Relaxed structures: I41/amd Mo2N(001) on P-6m2 WC(10-10)

4 cells of Mo2N(001) on 9 of WC(10-10), with [010] along [0001]; the film is strained by +2.4% and −0.1% in the plane and +0.1% along its normal. The learned potential PET-MAD placed the film on the substrate, for up to three pairs of terminations. DFT then relaxed up to 6 Å on each side of the interface, with the rest of the substrate held and the rest of the film rigid, and the same atoms of each slab alone.

The interface (45 C, 48 Mo, 24 N and 45 W atoms), relaxed in r2SCAN+rVV10:
162
Lattice="8.4986 0 0 0 8.7147 0 0 0 35.84" pbc="T T F"
W 2.83 0 6.53
W 5.663 0 6.53
W 8.496 0 6.53
W 2.83 2.904 6.53
W 5.663 2.904 6.53
W 8.496 2.904 6.53
W 2.83 5.809 6.53
W 5.663 5.809 6.53
W 8.496 5.809 6.53
C 1.413 1.452 7.256
C 4.246 1.452 7.256
C 7.079 1.452 7.256
C 1.413 4.357 7.256
C 4.246 4.357 7.256
C 7.079 4.357 7.256
C 1.413 7.262 7.256
C 4.246 7.262 7.256
C 7.079 7.262 7.256
W 2.831 1.452 8.961
W 5.664 1.452 8.961
W 8.497 1.452 8.961
W 2.831 4.357 8.961
W 5.664 4.357 8.961
W 8.497 4.357 8.961
W 2.831 7.262 8.961
W 5.664 7.262 8.961
W 8.497 7.262 8.961
C 1.411 0 9.817
C 4.244 0 9.817
C 7.077 0 9.817
C 1.411 2.905 9.817
C 4.244 2.905 9.817
C 7.077 2.905 9.817
C 1.411 5.81 9.817
C 4.244 5.81 9.817
C 7.077 5.81 9.817
W 0 0 11.491
W 2.833 0 11.491
W 5.666 0 11.491
W 0 2.905 11.491
W 2.833 2.905 11.491
W 5.666 2.905 11.491
W 0 5.81 11.491
W 2.833 5.81 11.491
W 5.666 5.81 11.491
C 1.416 1.452 12.329
C 4.249 1.452 12.329
C 7.082 1.452 12.329
C 1.416 4.357 12.329
C 4.249 4.357 12.329
C 7.082 4.357 12.329
C 1.416 7.262 12.329
C 4.249 7.262 12.329
C 7.082 7.262 12.329
W 2.835 1.45 14.005
W 8.497 1.45 14.005
W 5.666 1.451 14.002
W 2.835 4.36 14.005
W 5.666 4.359 14.002
W 8.497 4.36 14.005
W 0.002 7.262 14.01
W 2.831 7.262 14.01
W 5.666 7.263 14.008
C 4.249 0.004 14.848
C 7.083 0.004 14.848
C 1.417 2.905 14.833
C 4.242 2.905 14.827
C 7.09 2.905 14.827
C 1.417 5.818 14.845
C 4.249 5.806 14.849
C 7.083 5.806 14.849
C 1.417 8.707 14.846
W 5.666 0.007 16.526
W 2.837 2.904 16.512
W 5.666 2.906 16.482
W 8.494 2.904 16.512
W 0.012 5.819 16.528
W 2.821 5.819 16.528
W 5.666 5.804 16.526
W 0.012 8.705 16.529
W 2.821 8.705 16.528
C 1.417 1.44 17.288
C 4.297 1.507 17.315
C 7.035 1.507 17.315
C 4.296 4.303 17.312
C 7.035 4.303 17.312
C 1.417 4.369 17.286
C 1.417 7.262 17.294
C 4.239 7.265 17.274
C 7.093 7.265 17.274
Mo 5.666 0.888 19.132
Mo 3.785 2.904 19.078
Mo 7.547 2.904 19.078
Mo 5.666 4.909 19.121
Mo 3.388 7.253 19.123
Mo 7.944 7.253 19.124
Mo 1.417 0.706 19.172
Mo 1.417 5.095 19.172
N 3.534 0.707 19.462
N 7.798 0.707 19.461
N 3.537 5.097 19.464
N 7.795 5.096 19.464
Mo 1.417 2.909 20.983
Mo 5.666 7.277 20.983
Mo 5.666 2.896 21.085
Mo 1.417 7.261 21.102
N 3.53 2.898 21.221
N 7.802 2.898 21.221
N 3.553 7.255 21.257
N 7.78 7.255 21.257
Mo 3.535 0.714 21.448
Mo 7.796 0.714 21.448
Mo 3.532 5.078 21.451
Mo 7.799 5.078 21.451
Mo 1.417 0.735 23.144
Mo 5.667 0.708 23.14
N 1.417 2.897 23.129
Mo 1.418 5.071 23.142
Mo 5.667 5.096 23.143
N 5.666 7.259 23.124
N 5.666 2.902 23.164
N 1.417 7.255 23.163
Mo 3.537 2.894 23.321
Mo 7.793 2.894 23.321
Mo 3.544 7.252 23.338
Mo 7.785 7.253 23.338
Mo 3.542 0.716 25.012
Mo 7.791 0.716 25.012
Mo 3.542 5.073 25.012
Mo 7.791 5.073 25.012
N 1.415 0.694 25.236
N 5.664 0.694 25.236
Mo 1.411 2.879 25.214
Mo 5.66 2.879 25.214
N 1.415 5.051 25.236
N 5.664 5.051 25.236
Mo 1.411 7.236 25.214
Mo 5.66 7.236 25.214
N 3.537 0.695 27.077
N 7.787 0.695 27.077
N 3.537 5.052 27.077
N 7.787 5.052 27.077
Mo 3.545 2.876 27.185
Mo 7.794 2.876 27.185
Mo 3.545 7.233 27.185
Mo 7.794 7.233 27.185
Mo 1.417 0.692 27.33
Mo 5.666 0.692 27.33
Mo 1.417 5.05 27.33
Mo 5.666 5.05 27.33
Mo 1.42 2.897 28.992
Mo 5.669 2.897 28.992
Mo 1.42 7.255 28.992
Mo 5.669 7.255 28.992
Mo 3.532 0.698 29.06
Mo 7.782 0.698 29.06
Mo 3.532 5.055 29.06
Mo 7.782 5.055 29.06
N 3.549 2.866 29.337
N 7.798 2.866 29.337
N 3.549 7.224 29.337
N 7.798 7.224 29.337

The strained slab of I41/amd Mo2N(001) alone (48 Mo and 24 N atoms), relaxed in r2SCAN+rVV10:
72
Lattice="8.4986 0 0 0 8.7147 0 0 0 24" pbc="T T F"
N 3.55 0.546 6.853
N 7.799 0.546 6.852
N 3.55 4.904 6.852
N 7.799 4.903 6.852
Mo 3.549 2.734 7.124
Mo 7.798 2.732 7.124
Mo 3.549 7.09 7.124
Mo 7.799 7.091 7.124
Mo 1.425 0.513 7.238
Mo 5.674 0.513 7.237
Mo 1.424 4.871 7.237
Mo 5.675 4.87 7.238
Mo 1.425 2.691 8.842
Mo 5.674 2.691 8.841
Mo 1.424 7.047 8.842
Mo 5.674 7.049 8.841
Mo 3.549 0.519 9.002
Mo 7.798 0.519 9.001
Mo 3.548 4.877 9.001
Mo 7.799 4.877 9.001
N 3.549 2.683 9.117
N 7.798 2.684 9.117
N 3.549 7.041 9.117
N 7.798 7.041 9.117
Mo 1.424 0.517 10.956
Mo 5.674 0.516 10.956
N 1.423 2.698 10.951
N 5.673 2.698 10.951
Mo 1.425 4.874 10.956
Mo 5.673 4.874 10.956
N 1.423 7.056 10.951
N 5.673 7.055 10.951
Mo 3.548 2.709 11.191
Mo 7.797 2.71 11.191
Mo 3.548 7.067 11.191
Mo 7.797 7.067 11.191
Mo 3.55 0.534 12.81
Mo 7.799 0.534 12.81
Mo 3.55 4.891 12.81
Mo 7.799 4.891 12.81
N 1.423 0.512 13.034
N 5.672 0.512 13.034
Mo 1.419 2.697 13.012
Mo 5.668 2.697 13.012
N 1.423 4.869 13.034
N 5.672 4.869 13.034
Mo 1.419 7.054 13.012
Mo 5.668 7.054 13.012
N 3.545 0.513 14.875
N 7.795 0.513 14.875
N 3.545 4.87 14.875
N 7.795 4.87 14.875
Mo 3.553 2.694 14.983
Mo 7.802 2.694 14.983
Mo 3.553 7.051 14.983
Mo 7.802 7.051 14.983
Mo 1.425 0.51 15.128
Mo 5.674 0.51 15.128
Mo 1.425 4.868 15.128
Mo 5.674 4.868 15.128
Mo 1.428 2.716 16.79
Mo 5.677 2.716 16.79
Mo 1.428 7.073 16.79
Mo 5.677 7.073 16.79
Mo 3.54 0.516 16.858
Mo 7.79 0.516 16.858
Mo 3.54 4.873 16.858
Mo 7.79 4.873 16.858
N 3.557 2.684 17.135
N 7.806 2.684 17.135
N 3.557 7.042 17.135
N 7.806 7.042 17.135
